Relaxed structures from a DFT study of a Si dangling bond (backed by three Si) near the interface of HfO2 on Si(001)

They can include metastable forms and reference structures, such as a clean host or a free molecule. Learned potentials proposed many of the starting structures, and made any amorphous part.

A reaction's end (H6Hf39NO90Si104, net moment 1 μB), relaxed in r2SCAN:
240
Lattice="10.8885 0 0 0 10.8885 0 -0.3885 -0.5417 31.6355" pbc="T T T"
O 1.331 9.324 0.13
O 1.166 4.07 0.273
Si 7.632 8.335 0.354
Si 0.167 10.449 0.41
Si 5.348 10.664 0.417
Si 2.428 3.039 0.522
Si 7.567 3.051 0.524
Si 5.903 4.9 0.669
Si 10.87 5.143 0.681
Si 2.399 8.197 0.664
Si 1.256 1.283 1.676
Si 9.329 9.429 1.676
Si 6.604 1.302 1.753
Si 9.269 3.991 1.933
Si 4.023 4.072 1.877
Si 6.704 6.744 1.865
Si 3.929 9.464 1.878
Si 1.17 6.711 1.952
Si 10.738 2.587 3.131
Si 8.027 10.833 3.086
Si 2.566 -0.016 3.175
Si 5.277 2.621 3.209
Si 2.628 5.401 3.241
Si 5.301 8.083 3.204
Si 10.648 8.112 3.182
Si 8.056 5.451 3.291
Si 9.373 1.271 4.519
Si 1.22 3.987 4.509
Si 6.642 4.028 4.549
Si 1.167 9.49 4.508
Si 6.682 9.48 4.505
Si 3.92 1.296 4.587
Si 3.933 6.769 4.606
Si 9.402 6.774 4.643
Si 5.311 -0.07 5.897
Si 10.713 -0.066 5.911
Si 2.56 2.666 5.925
Si 8.022 2.658 5.885
Si 5.286 5.378 5.937
Si 10.783 5.369 5.911
Si 2.536 8.136 5.903
Si 8.007 8.141 5.93
Si 9.386 4.022 7.248
Si 1.187 1.306 7.265
Si 6.657 1.303 7.272
Si 3.917 4.027 7.303
Si 1.219 6.747 7.295
Si 6.651 6.765 7.272
Si 3.927 9.476 7.254
Si 9.365 9.479 7.306
Si 2.567 -0.048 8.604
Si 5.293 2.66 8.646
Si 10.732 2.676 8.629
Si 8.032 5.401 8.598
Si 5.27 8.109 8.627
Si 8.004 -0.049 8.666
Si 2.572 5.394 8.677
Si 10.726 8.104 8.651
Si 3.899 1.299 9.997
Si 9.378 1.332 10.002
Si 1.191 4.022 10.025
Si 6.674 4.06 9.965
Si 9.366 6.732 10.012
Si 3.948 6.756 10.028
Si 1.226 9.481 9.977
Si 6.611 9.468 10.009
Si -0.118 -0.027 11.329
Si 8.031 2.73 11.338
Si 5.237 -0.057 11.373
Si 2.555 2.655 11.385
Si 5.319 5.377 11.369
Si 10.732 5.39 11.398
Si 2.575 8.133 11.358
Si 7.957 8.068 11.35
Si 6.591 1.41 12.621
Si 9.363 9.477 12.578
Si 3.946 4.016 12.719
Si 1.25 6.755 12.72
Si 1.205 1.306 12.788
Si 9.374 4.043 12.79
Si 6.634 6.711 12.801
Si 3.891 9.469 12.786
Si 7.995 0.027 13.805
Si 10.697 8.136 13.956
Si 5.28 2.681 14.132
Si 2.654 5.398 14.091
Si 5.229 8.068 14.139
Si 2.551 -0.045 14.194
Si -0.116 2.71 14.165
Si 8.005 5.355 14.204
Si 6.687 9.581 15.154
Si 9.247 1.305 15.298
Si 9.473 6.757 15.41
Si 1.124 9.408 15.434
Si 1.317 4.081 15.516
Si 3.968 1.294 15.569
Si 6.6 4.012 15.609
Si 3.928 6.71 15.637
Si 8.119 8.334 16.439
Si 10.329 10.592 16.566
Si 0.34 5.857 16.718
Si 1.989 7.606 16.66
Si 5.56 -0.023 16.754
Si 7.692 2.282 16.784
Si 2.915 2.956 16.895
Si 5.147 5.196 17.11
O 9.18 9.478 17.21
O 6.649 1.095 17.33
O 6.985 7.643 17.337
O 4.034 4.01 17.581
O 10.579 0.428 18.027
H 8.395 2.825 17.973
O 5.008 9.89 17.974
H 2.174 8.034 18.065
O -0.022 5.417 18.231
O 2.342 2.328 18.294
O 5.728 5.758 18.539
Hf 5.967 8.007 19.03
Hf 9.21 10.246 19.316
O 7.699 8.997 19.41
Hf 0.98 1.41 19.466
O 3.903 7.907 19.587
O 1.665 10.309 19.552
Hf 3.672 10.017 19.716
O 10.559 2.852 19.789
O 8.067 0.917 19.894
O 4.317 1.081 19.934
O 8.568 6.165 19.855
O 5.96 3.03 20.046
Hf 10.105 4.873 19.975
Hf 3.923 3.189 20.2
O 10.098 8.763 20.314
O 2.467 4.58 20.483
Hf 6.818 4.972 20.454
O 5.478 9.753 20.642
O 8.492 3.792 20.664
O 6.504 7.141 20.749
O 10.47 0.394 20.791
Hf 6.231 0.925 20.786
O 2.068 1.987 21.074
O 4.802 5.082 21.059
Hf 3.329 6.643 21.145
Hf 8.367 7.867 21.178
Hf 9.195 2.028 21.39
Hf 0.848 9.604 21.486
O 0.336 5.3 21.551
O 1.512 7.669 21.584
O 2.942 10.092 21.647
O 7.626 9.916 21.89
O 7.297 1.963 22.203
O 4.019 2.911 22.238
Hf 1.656 3.833 22.287
O 4.413 7.691 22.343
O 9.131 6.372 22.426
O 6.889 4.952 22.509
O -0.235 2.851 22.562
O 5.227 0.503 22.661
Hf 3.182 0.895 22.753
Hf 5.692 9.142 22.763
O 3.018 5.465 22.938
O 10.185 8.763 22.865
Hf 0.155 6.793 23.005
Hf 4.994 4.557 23.226
O 7.406 7.982 23.248
O 1.065 -0.209 23.268
O 9.207 0.801 23.421
O 2.029 2.292 23.695
Hf 8.615 9.781 23.724
Hf 7.833 6.028 24.024
Hf 0.196 1.515 24.096
Hf 6.777 1.503 24.116
O 0.856 5.073 24.075
O 5.91 3.241 24.414
O 1.629 7.767 24.353
O 6.679 10.377 24.422
O 3.289 -0.208 24.516
O 5.73 6.013 24.523
O 4.965 8.625 24.77
O 9.932 6.688 24.851
Hf 2.606 6.031 24.963
O 3.654 4.289 25.098
O 8.543 4.444 25.24
Hf 1.64 9.612 25.276
O 0.229 2.895 25.548
O 5.155 1.334 25.655
O 8.845 9.654 25.72
O 0.705 0.438 25.807
O 7.977 1.539 25.805
Hf 10.521 4.849 25.784
O 7.653 7.081 25.838
Hf 4.744 10.29 25.934
Hf 5.681 7.282 26.098
Hf 4.408 3.031 26.388
O 3.674 6.865 26.489
O 1.416 5.715 26.575
Hf 9.4 7.809 26.579
O 0.325 8.764 26.735
O 3.017 9.506 26.801
Hf 7.825 3.304 26.885
O 5.978 4.203 26.895
O 6.222 9.226 27.077
Hf 7.991 -0.121 27.334
O 2.507 2.717 27.325
Hf 0.486 1.859 27.364
O 9.803 3.438 27.391
O 9.89 6.041 27.529
O 9.799 0.543 27.902
O 4.463 0.315 27.979
O 7.106 1.719 28.093
Hf 2.408 6.728 28.146
O 6.144 6.742 28.108
O 8.892 8.938 28.226
O 1.422 0.245 28.561
O 4.722 2.965 28.724
O 3.712 5.299 28.659
Hf -0.077 9.744 28.692
O 7.836 4.287 28.8
Hf 5.875 4.902 28.888
Hf 3.102 9.953 28.857
Hf 10.177 4.694 29.035
O 1.605 8.489 29.014
O 0.557 3.005 29.109
Hf 2.545 3.634 29.14
O 6.917 -0.431 29.24
O 1.252 5.408 29.201
O 4.301 8.362 29.161
Hf 6.308 8.484 29.193
Hf 5.601 1.193 29.321
H 8.378 2.404 29.925
O 7.485 7.342 30.451
O 10.188 10.266 30.54
O 4.366 -0.121 30.629
H 8.542 0.888 30.555
O 2.792 2.414 30.713
N 8.567 1.886 30.79
O 5.344 4.899 30.788
O 9.786 5.078 30.933
H 9.531 2.081 31.068
H 2.669 6.993 31.139
O 6.045 8.947 31.534

A reaction's end (H6Hf39NO90Si104, net moment 1 μB), relaxed in r2SCAN:
240
Lattice="10.8885 0 0 0 10.8885 0 -0.3885 -0.5417 31.6355" pbc="T T T"
O 1.292 9.338 0.148
H 5.778 3.148 0.191
O 1.142 4.117 0.279
Si 7.628 8.379 0.366
Si 0.137 10.481 0.4
Si 5.331 10.687 0.413
Si 2.371 3.059 0.529
Si 7.402 3.068 0.725
Si 5.797 4.952 0.725
Si 10.82 5.16 0.65
Si 2.357 8.208 0.675
Si 1.216 1.306 1.683
Si 9.308 9.47 1.695
Si 6.515 1.268 1.869
Si 9.259 4.017 1.949
Si 3.939 4.091 1.914
Si 6.693 6.799 1.889
Si 3.899 9.485 1.867
Si 1.111 6.727 1.954
Si 8.012 -0.044 3.137
Si 2.539 0.009 3.172
Si 10.712 2.606 3.151
Si 5.271 8.122 3.219
Si 10.617 8.143 3.195
Si 5.221 2.665 3.266
Si 2.572 5.441 3.267
Si 8.033 5.477 3.303
Si 9.351 1.299 4.549
Si 1.185 4.011 4.534
Si 1.147 9.515 4.516
Si 6.655 9.499 4.539
Si 3.872 1.315 4.614
Si 6.617 4.062 4.577
Si 3.904 6.8 4.618
Si 9.373 6.803 4.657
Si 5.285 -0.042 5.916
Si 10.696 -0.044 5.927
Si 7.997 2.686 5.908
Si 10.752 5.396 5.928
Si 2.512 8.165 5.918
Si 2.525 2.69 5.951
Si 5.259 5.412 5.954
Si 7.981 8.159 5.955
Si 1.163 1.325 7.288
Si 6.635 1.327 7.29
Si 3.896 4.049 7.316
Si 9.364 4.046 7.268
Si 1.198 6.77 7.307
Si 6.626 6.786 7.294
Si 3.904 9.499 7.271
Si 9.346 9.5 7.32
Si 2.548 -0.027 8.622
Si 10.71 2.696 8.646
Si 8.009 5.421 8.617
Si 5.25 8.133 8.643
Si 7.985 -0.028 8.677
Si 5.273 2.683 8.661
Si 2.552 5.416 8.688
Si 10.707 8.125 8.664
Si 3.884 1.318 10.011
Si 9.361 1.348 10.016
Si 1.175 4.04 10.036
Si 6.656 4.077 9.98
Si 3.931 6.774 10.039
Si 9.35 6.751 10.024
Si 1.21 9.497 9.99
Si 6.597 9.487 10.021
Si -0.132 -0.011 11.34
Si 8.017 2.746 11.349
Si 5.224 -0.039 11.382
Si 2.541 2.674 11.397
Si 5.303 5.395 11.38
Si 10.718 5.406 11.407
Si 2.56 8.148 11.369
Si 7.942 8.085 11.362
Si 6.581 1.423 12.629
Si 9.353 9.49 12.588
Si 3.936 4.029 12.728
Si 1.24 6.766 12.728
Si 1.192 1.32 12.797
Si 9.364 4.056 12.798
Si 6.623 6.725 12.81
Si 3.882 9.482 12.792
Si 7.988 0.042 13.812
Si 10.689 8.144 13.961
Si 5.272 2.692 14.136
Si 2.646 5.411 14.1
Si 5.22 8.081 14.146
Si 2.544 -0.034 14.195
Si -0.126 2.724 14.173
Si 7.997 5.367 14.21
Si 6.686 9.589 15.156
Si 9.241 1.317 15.306
Si 9.472 6.761 15.417
Si 1.122 9.415 15.431
Si 1.313 4.088 15.522
Si 3.965 1.299 15.567
Si 6.597 4.018 15.611
Si 3.924 6.721 15.644
Si 8.117 8.339 16.437
Si 10.332 10.599 16.56
Si 0.342 5.862 16.726
Si 1.986 7.617 16.665
Si 5.556 -0.02 16.753
Si 7.684 2.288 16.794
Si 2.916 2.957 16.894
Si 5.145 5.2 17.108
O 9.185 9.483 17.201
O 6.638 1.102 17.333
O 6.982 7.645 17.33
O 4.032 4.016 17.569
O 10.597 0.424 18.022
H 8.385 2.834 17.982
O 5.005 9.884 17.963
H 2.168 8.05 18.069
O -0.008 5.414 18.237
O 2.355 2.314 18.287
O 5.735 5.752 18.536
Hf 5.975 7.996 19.036
Hf 9.236 10.228 19.307
O 7.721 8.981 19.404
Hf 1.003 1.397 19.467
O 1.678 10.291 19.542
O 3.911 7.882 19.581
Hf 3.68 9.995 19.707
O 10.583 2.84 19.788
O 8.584 6.148 19.846
O 8.094 0.897 19.877
O 4.342 1.055 19.93
O 5.983 3.013 20.024
Hf 10.122 4.859 19.981
Hf 3.955 3.161 20.222
O 10.119 8.741 20.308
Hf 6.835 4.95 20.443
O 2.494 4.553 20.494
O 5.493 9.715 20.62
O 8.512 3.776 20.662
O 6.521 7.121 20.741
O 10.494 0.376 20.78
Hf 6.258 0.876 20.771
O 2.101 1.969 21.074
O 4.826 5.053 21.065
Hf 3.351 6.614 21.147
Hf 8.385 7.846 21.164
Hf 9.217 2.005 21.383
Hf 0.868 9.583 21.48
O 0.362 5.286 21.551
O 1.536 7.65 21.586
O 2.96 10.07 21.637
O 7.623 9.913 21.88
O 7.309 1.94 22.176
O 4.076 2.868 22.256
Hf 1.671 3.815 22.291
O 4.431 7.672 22.335
O 9.156 6.36 22.415
O 6.915 4.949 22.494
O 5.25 0.456 22.645
O -0.216 2.837 22.557
Hf 3.202 0.865 22.756
Hf 5.703 9.121 22.763
O 3.055 5.43 22.947
O 10.207 8.748 22.859
Hf 0.179 6.777 23.007
Hf 5.039 4.524 23.237
O 7.428 7.974 23.234
O 1.088 -0.228 23.256
O 9.248 0.769 23.36
O 2.046 2.268 23.686
Hf 8.634 9.768 23.704
Hf 7.85 6.023 24.009
Hf 0.214 1.491 24.088
Hf 6.784 1.493 24.083
O 0.882 5.05 24.069
O 6.054 3.276 24.429
O 1.66 7.731 24.358
O 6.699 10.363 24.444
O 3.3 -0.25 24.502
O 5.735 6.011 24.507
O 9.954 6.672 24.84
O 4.972 8.61 24.762
Hf 2.639 5.989 24.966
O 3.69 4.233 25.11
O 8.569 4.444 25.204
Hf 1.66 9.582 25.272
O 5.114 1.348 25.544
O 0.257 2.875 25.543
O 8.054 1.535 25.707
O 8.891 9.627 25.693
O 0.72 0.41 25.796
Hf 10.534 4.821 25.771
O 7.665 7.061 25.83
Hf 4.776 10.296 25.918
Hf 5.69 7.273 26.09
Hf 4.396 2.98 26.433
O 3.687 6.828 26.508
O 1.429 5.678 26.566
Hf 9.42 7.785 26.57
O 0.356 8.723 26.744
Hf 7.795 3.293 26.796
O 3.049 9.488 26.788
O 5.942 4.213 26.895
O 6.25 9.212 27.043
Hf 8.006 -0.132 27.269
O 2.509 2.711 27.343
Hf 0.473 1.835 27.356
O 9.768 3.397 27.356
O 9.894 6.004 27.509
O 4.497 0.338 27.934
O 9.805 0.518 27.873
O 7.014 1.678 27.88
Hf 2.365 6.71 28.14
O 6.153 6.749 28.106
O 8.905 8.912 28.209
O 1.43 0.238 28.546
O 3.692 5.324 28.745
Hf -0.066 9.736 28.694
O 4.729 2.973 28.765
O 7.818 4.273 28.754
Hf 3.144 9.976 28.813
Hf 5.856 4.915 28.864
Hf 10.123 4.645 29.011
O 1.641 8.489 29.015
O 0.534 2.994 29.086
O 6.955 -0.427 29.177
Hf 2.514 3.636 29.151
O 1.211 5.392 29.188
O 4.372 8.438 29.199
Hf 6.364 8.505 29.167
Hf 5.692 1.216 29.326
H 7.741 2.928 30.115
O 7.505 7.38 30.475
O 10.185 10.282 30.525
O 4.414 -0.053 30.63
H 8.193 1.422 30.605
N 7.441 2.11 30.669
O 2.742 2.432 30.73
O 5.493 4.859 30.814
O 9.734 5.083 30.907
H 2.629 6.995 31.156
O 6.064 9.002 31.561

A reaction's end (H6Hf39NO90Si104, net moment 1 μB), relaxed in r2SCAN:
240
Lattice="10.8885 0 0 0 10.8885 0 -0.3885 -0.5417 31.6355" pbc="T T T"
O 1.331 9.326 0.132
O 1.167 4.071 0.274
Si 7.633 8.336 0.355
Si 0.168 10.45 0.411
Si 5.348 10.664 0.417
Si 2.428 3.039 0.523
Si 7.565 3.052 0.527
Si 5.903 4.901 0.669
Si 10.871 5.143 0.681
Si 2.399 8.197 0.665
Si 1.256 1.284 1.677
Si 9.33 9.43 1.677
Si 6.603 1.302 1.754
Si 9.27 3.991 1.934
Si 4.023 4.072 1.877
Si 6.705 6.745 1.866
Si 3.93 9.465 1.878
Si 1.17 6.711 1.951
Si 10.738 2.588 3.132
Si 8.027 10.834 3.087
Si 2.566 -0.015 3.175
Si 5.277 2.622 3.209
Si 2.628 5.402 3.24
Si 5.301 8.084 3.204
Si 10.648 8.113 3.182
Si 8.057 5.452 3.291
Si 9.373 1.271 4.52
Si 1.221 3.988 4.509
Si 6.642 4.029 4.549
Si 1.168 9.491 4.508
Si 6.682 9.481 4.506
Si 3.92 1.297 4.588
Si 3.933 6.769 4.606
Si 9.403 6.775 4.643
Si 5.312 -0.07 5.897
Si 10.713 -0.066 5.912
Si 2.56 2.667 5.925
Si 8.022 2.659 5.885
Si 5.286 5.379 5.936
Si 10.784 5.369 5.911
Si 2.536 8.136 5.903
Si 8.008 8.142 5.931
Si 9.387 4.023 7.248
Si 1.187 1.307 7.265
Si 6.657 1.304 7.272
Si 3.917 4.027 7.303
Si 1.22 6.747 7.295
Si 6.651 6.766 7.272
Si 3.927 9.476 7.254
Si 9.365 9.48 7.307
Si 2.567 -0.047 8.604
Si 5.293 2.661 8.646
Si 10.732 2.676 8.629
Si 8.032 5.401 8.598
Si 5.271 8.11 8.627
Si 8.004 -0.048 8.666
Si 2.572 5.395 8.677
Si 10.726 8.105 8.651
Si 3.899 1.299 9.997
Si 9.378 1.332 10.002
Si 1.191 4.023 10.025
Si 6.674 4.061 9.965
Si 9.366 6.733 10.012
Si 3.948 6.757 10.028
Si 1.226 9.482 9.977
Si 6.612 9.469 10.009
Si -0.117 -0.027 11.33
Si 8.031 2.731 11.338
Si 5.237 -0.056 11.373
Si 2.555 2.656 11.385
Si 5.319 5.378 11.369
Si 10.732 5.39 11.398
Si 2.575 8.133 11.358
Si 7.957 8.068 11.35
Si 6.591 1.41 12.621
Si 9.363 9.477 12.579
Si 3.946 4.016 12.719
Si 1.25 6.755 12.72
Si 1.205 1.307 12.788
Si 9.374 4.043 12.791
Si 6.634 6.712 12.801
Si 3.891 9.469 12.786
Si 7.995 0.027 13.805
Si 10.697 8.136 13.955
Si 5.28 2.681 14.132
Si 2.654 5.398 14.091
Si 5.229 8.068 14.139
Si 2.551 -0.045 14.193
Si -0.116 2.71 14.165
Si 8.005 5.356 14.204
Si 6.687 9.581 15.154
Si 9.247 1.305 15.298
Si 9.473 6.757 15.41
Si 1.124 9.408 15.434
Si 1.317 4.081 15.516
Si 3.968 1.294 15.569
Si 6.6 4.012 15.609
Si 3.928 6.71 15.637
Si 8.119 8.334 16.438
Si 10.329 10.592 16.566
Si 0.341 5.857 16.718
Si 1.989 7.606 16.66
Si 5.56 -0.023 16.754
Si 7.692 2.282 16.785
Si 2.915 2.955 16.895
Si 5.147 5.196 17.11
O 9.181 9.478 17.209
O 6.648 1.096 17.33
O 6.985 7.643 17.337
O 4.035 4.009 17.582
O 10.58 0.428 18.027
H 8.395 2.825 17.973
O 5.008 9.89 17.974
H 2.174 8.034 18.065
O -0.022 5.417 18.231
O 2.343 2.326 18.293
O 5.729 5.758 18.538
Hf 5.967 8.007 19.03
Hf 9.21 10.246 19.315
O 7.7 8.997 19.411
Hf 0.98 1.41 19.466
O 3.903 7.907 19.586
O 1.665 10.308 19.552
Hf 3.672 10.017 19.716
O 10.559 2.852 19.788
O 8.068 0.916 19.894
O 4.318 1.081 19.934
O 8.569 6.165 19.856
O 5.96 3.03 20.046
Hf 10.105 4.873 19.975
Hf 3.924 3.189 20.2
O 10.099 8.763 20.314
O 2.467 4.579 20.483
Hf 6.818 4.972 20.454
O 5.478 9.753 20.642
O 8.492 3.792 20.664
O 6.505 7.14 20.748
O 10.471 0.394 20.791
Hf 6.231 0.924 20.786
O 2.069 1.986 21.074
O 4.802 5.082 21.058
Hf 3.329 6.642 21.145
Hf 8.368 7.867 21.178
Hf 9.195 2.027 21.39
Hf 0.849 9.603 21.485
O 0.337 5.3 21.551
O 1.512 7.669 21.584
O 2.942 10.091 21.647
O 7.625 9.916 21.891
O 7.297 1.963 22.203
O 4.02 2.911 22.238
Hf 1.656 3.833 22.287
O 4.414 7.69 22.343
O 9.131 6.372 22.427
O 6.889 4.951 22.509
O -0.235 2.85 22.561
O 5.228 0.502 22.661
Hf 3.182 0.894 22.753
Hf 5.692 9.142 22.763
O 3.019 5.464 22.938
O 10.184 8.763 22.865
Hf 0.155 6.792 23.006
Hf 4.995 4.557 23.225
O 7.406 7.982 23.248
O 1.066 -0.21 23.267
O 9.207 0.801 23.421
O 2.03 2.292 23.695
Hf 8.615 9.781 23.724
Hf 7.833 6.028 24.025
Hf 0.197 1.514 24.096
Hf 6.776 1.503 24.115
O 0.856 5.072 24.075
O 5.911 3.241 24.414
O 1.629 7.766 24.352
O 6.678 10.376 24.423
O 3.289 -0.21 24.515
O 5.73 6.012 24.523
O 4.965 8.623 24.77
O 9.932 6.687 24.851
Hf 2.606 6.031 24.963
O 3.654 4.288 25.097
O 8.542 4.444 25.241
Hf 1.64 9.611 25.276
O 0.228 2.894 25.548
O 5.153 1.334 25.653
O 8.845 9.654 25.72
O 0.706 0.437 25.807
O 7.977 1.538 25.805
Hf 10.52 4.848 25.784
O 7.653 7.08 25.838
Hf 4.744 10.289 25.934
Hf 5.681 7.281 26.098
Hf 4.408 3.031 26.387
O 3.674 6.863 26.489
O 1.416 5.714 26.575
Hf 9.4 7.808 26.58
O 0.325 8.763 26.735
O 3.018 9.504 26.801
Hf 7.825 3.302 26.885
O 5.978 4.202 26.895
O 6.222 9.226 27.077
Hf 7.991 -0.121 27.333
O 2.508 2.717 27.324
Hf 0.486 1.857 27.363
O 9.803 3.437 27.392
O 9.889 6.04 27.53
O 9.799 0.542 27.902
O 4.462 0.314 27.978
O 7.103 1.718 28.091
Hf 2.407 6.727 28.146
O 6.146 6.741 28.109
O 8.891 8.938 28.227
O 1.423 0.244 28.56
O 4.721 2.965 28.724
O 3.712 5.299 28.661
Hf -0.077 9.744 28.692
O 7.834 4.284 28.801
Hf 5.874 4.902 28.887
Hf 3.102 9.951 28.857
Hf 10.179 4.692 29.035
O 1.605 8.488 29.014
O 0.558 3.004 29.109
Hf 2.545 3.633 29.14
O 6.918 -0.43 29.242
O 1.252 5.407 29.202
O 4.303 8.363 29.162
Hf 6.311 8.484 29.193
Hf 5.6 1.193 29.32
H 8.38 2.427 29.936
H 8.508 0.896 30.534
O 7.488 7.343 30.452
O 10.191 10.266 30.539
O 4.365 -0.122 30.629
O 2.792 2.413 30.713
N 8.557 1.888 30.789
O 5.346 4.899 30.788
O 9.785 5.077 30.933
H 9.525 2.056 31.072
H 2.671 6.997 31.139
O 6.046 8.948 31.535

A reaction's end (H6Hf39NO90Si104, net moment 1 μB), relaxed in r2SCAN:
240
Lattice="10.8885 0 0 0 10.8885 0 -0.3885 -0.5417 31.6355" pbc="T T T"
O 1.287 4.243 0.241
O 1.343 9.383 0.16
Si 7.654 8.405 0.374
Si 0.168 10.509 0.408
Si 5.369 10.726 0.422
Si 2.427 3.094 0.533
H 9.838 2.856 0.642
Si 0.018 5.21 0.64
Si 5.806 4.999 0.738
Si 2.399 8.244 0.685
Si 7.355 3.184 0.801
Si 1.253 1.338 1.688
Si 9.338 9.492 1.698
Si 9.398 3.856 1.798
Si 6.521 1.322 1.893
Si 3.975 4.115 1.945
Si 6.716 6.81 1.883
Si 3.95 9.507 1.877
Si 1.148 6.774 1.97
Si 8.034 -0.015 3.13
Si 2.577 0.027 3.169
Si 10.785 2.6 3.207
Si 5.307 8.134 3.23
Si 10.64 8.169 3.207
Si 5.216 2.668 3.307
Si 2.585 5.456 3.278
Si 8.076 5.47 3.263
Si 1.18 9.534 4.519
Si 6.687 9.517 4.54
Si 3.883 1.317 4.646
Si 9.381 1.301 4.563
Si 1.219 4.031 4.569
Si 6.663 4.065 4.562
Si 3.933 6.809 4.619
Si 9.399 6.796 4.643
Si 5.309 -0.039 5.928
Si 10.723 -0.041 5.939
Si 8.027 2.691 5.912
Si 5.297 5.419 5.944
Si 10.771 5.409 5.943
Si 2.539 8.174 5.92
Si 8.006 8.161 5.947
Si 2.547 2.698 5.978
Si 1.178 1.333 7.304
Si 6.66 1.334 7.295
Si 3.933 4.058 7.32
Si 9.384 4.054 7.277
Si 1.222 6.782 7.312
Si 6.651 6.794 7.294
Si 3.927 9.503 7.279
Si 9.372 9.497 7.321
Si 2.567 -0.023 8.628
Si 8.027 5.427 8.622
Si 5.27 8.135 8.647
Si 8.008 -0.028 8.677
Si 5.298 2.687 8.668
Si 10.725 2.703 8.657
Si 2.578 5.422 8.687
Si 10.729 8.129 8.673
Si 3.903 1.323 10.014
Si 9.377 1.351 10.021
Si 1.197 4.046 10.038
Si 6.676 4.083 9.987
Si 3.95 6.777 10.044
Si 9.369 6.754 10.03
Si 1.229 9.503 9.997
Si 6.616 9.491 10.023
Si -0.117 -0.008 11.345
Si 5.24 -0.038 11.384
Si 2.557 2.677 11.4
Si 8.031 2.748 11.354
Si 5.319 5.396 11.385
Si 10.736 5.408 11.41
Si 2.576 8.15 11.373
Si 7.958 8.087 11.365
Si 6.592 1.426 12.632
Si 9.366 9.493 12.591
Si 3.949 4.032 12.733
Si 1.254 6.769 12.731
Si 1.207 1.324 12.8
Si 9.379 4.057 12.8
Si 6.636 6.727 12.813
Si 3.895 9.484 12.795
Si 7.997 0.042 13.813
Si 10.699 8.145 13.963
Si 5.282 2.692 14.14
Si 2.656 5.411 14.103
Si 5.229 8.081 14.148
Si 2.554 -0.033 14.197
Si -0.115 2.724 14.175
Si 8.007 5.366 14.212
Si 6.692 9.59 15.157
Si 9.248 1.317 15.305
Si 9.479 6.762 15.417
Si 1.131 9.416 15.433
Si 1.321 4.089 15.524
Si 3.972 1.3 15.571
Si 6.606 4.018 15.614
Si 3.932 6.722 15.646
Si 8.12 8.336 16.437
Si 10.336 10.597 16.557
Si 0.347 5.863 16.725
Si 1.992 7.617 16.666
Si 5.56 -0.021 16.755
Si 7.692 2.285 16.795
Si 2.918 2.957 16.897
Si 5.149 5.198 17.108
O 9.187 9.481 17.199
O 6.648 1.097 17.333
O 6.984 7.642 17.33
O 4.035 4.015 17.572
O 10.592 0.426 18.018
H 8.397 2.825 17.983
O 5.006 9.882 17.963
H 2.17 8.052 18.069
O -0.009 5.414 18.235
O 2.355 2.316 18.291
O 5.736 5.752 18.537
Hf 5.97 7.993 19.033
Hf 9.228 10.228 19.3
O 7.711 8.983 19.404
Hf 0.994 1.395 19.463
O 1.668 10.289 19.538
O 3.903 7.876 19.575
Hf 3.67 9.989 19.703
O 10.574 2.837 19.785
O 8.575 6.148 19.842
O 8.083 0.894 19.875
O 4.332 1.049 19.93
O 5.972 3.01 20.022
Hf 10.11 4.855 19.973
Hf 3.944 3.156 20.215
O 10.11 8.74 20.296
Hf 6.823 4.949 20.44
O 2.479 4.545 20.488
O 5.479 9.708 20.62
O 8.5 3.773 20.656
O 6.514 7.122 20.742
O 10.483 0.373 20.774
Hf 6.248 0.867 20.771
O 2.087 1.96 21.074
O 4.811 5.05 21.057
Hf 3.333 6.607 21.137
Hf 8.379 7.845 21.162
Hf 9.204 2.002 21.379
O 0.347 5.279 21.544
Hf 0.854 9.577 21.473
O 1.518 7.643 21.579
O 2.946 10.064 21.633
O 7.603 9.913 21.881
O 7.296 1.935 22.172
O 4.059 2.864 22.251
Hf 1.656 3.807 22.285
O 4.413 7.662 22.327
O 9.135 6.35 22.41
O 6.898 4.945 22.49
O 5.234 0.451 22.645
O -0.23 2.829 22.555
Hf 3.188 0.861 22.75
O 10.177 8.737 22.841
Hf 5.686 9.109 22.757
O 3.036 5.424 22.937
Hf 0.158 6.768 23
Hf 5.021 4.52 23.231
O 7.413 7.971 23.234
O 1.066 -0.243 23.255
O 9.233 0.763 23.357
O 2.03 2.259 23.684
Hf 8.615 9.764 23.701
Hf 7.829 6.019 24.006
Hf 0.198 1.481 24.085
Hf 6.765 1.491 24.079
O 0.86 5.041 24.06
O 1.634 7.724 24.348
O 6.038 3.274 24.417
O 6.678 10.359 24.448
O 3.278 -0.257 24.498
O 5.713 6.007 24.502
O 9.93 6.664 24.835
O 4.953 8.599 24.754
Hf 2.618 5.982 24.951
O 3.667 4.227 25.101
O 8.545 4.436 25.197
Hf 1.639 9.571 25.269
O 5.094 1.349 25.54
O 0.233 2.864 25.54
O 8.033 1.532 25.704
O 8.877 9.616 25.688
O 0.703 0.4 25.795
Hf 10.507 4.808 25.763
O 7.641 7.05 25.833
Hf 4.761 10.289 25.9
Hf 5.665 7.265 26.091
Hf 4.363 2.976 26.432
O 1.398 5.668 26.544
O 3.66 6.814 26.498
Hf 9.399 7.772 26.568
O 0.338 8.705 26.742
Hf 7.768 3.294 26.795
O 3.034 9.457 26.779
O 5.915 4.212 26.886
O 6.23 9.207 27.035
Hf 7.989 -0.132 27.256
O 2.472 2.709 27.344
Hf 0.452 1.827 27.357
O 9.742 3.385 27.355
O 9.869 5.989 27.506
O 4.45 0.331 27.903
O 9.786 0.502 27.869
O 7.003 1.683 27.878
Hf 2.312 6.684 28.113
O 6.119 6.747 28.112
O 8.877 8.899 28.208
O 1.41 0.223 28.541
O 4.693 2.967 28.728
O 3.65 5.314 28.721
Hf -0.089 9.726 28.695
O 7.786 4.277 28.758
Hf 3.12 9.946 28.791
Hf 5.812 4.909 28.86
Hf 10.087 4.629 29.015
O 1.628 8.468 29.004
O 0.505 2.974 29.098
O 6.941 -0.417 29.157
Hf 2.482 3.625 29.161
O 1.173 5.376 29.17
O 4.396 8.478 29.242
Hf 6.38 8.506 29.164
Hf 5.641 1.198 29.279
H 7.555 2.972 30.144
O 7.504 7.383 30.484
O 10.195 10.265 30.528
O 4.443 -0.011 30.649
H 7.956 1.471 30.654
N 7.219 2.178 30.716
O 2.79 2.418 30.731
O 5.398 4.825 30.797
O 9.758 5.101 30.917
H 2.652 7.019 31.163
O 6.113 9.051 31.579
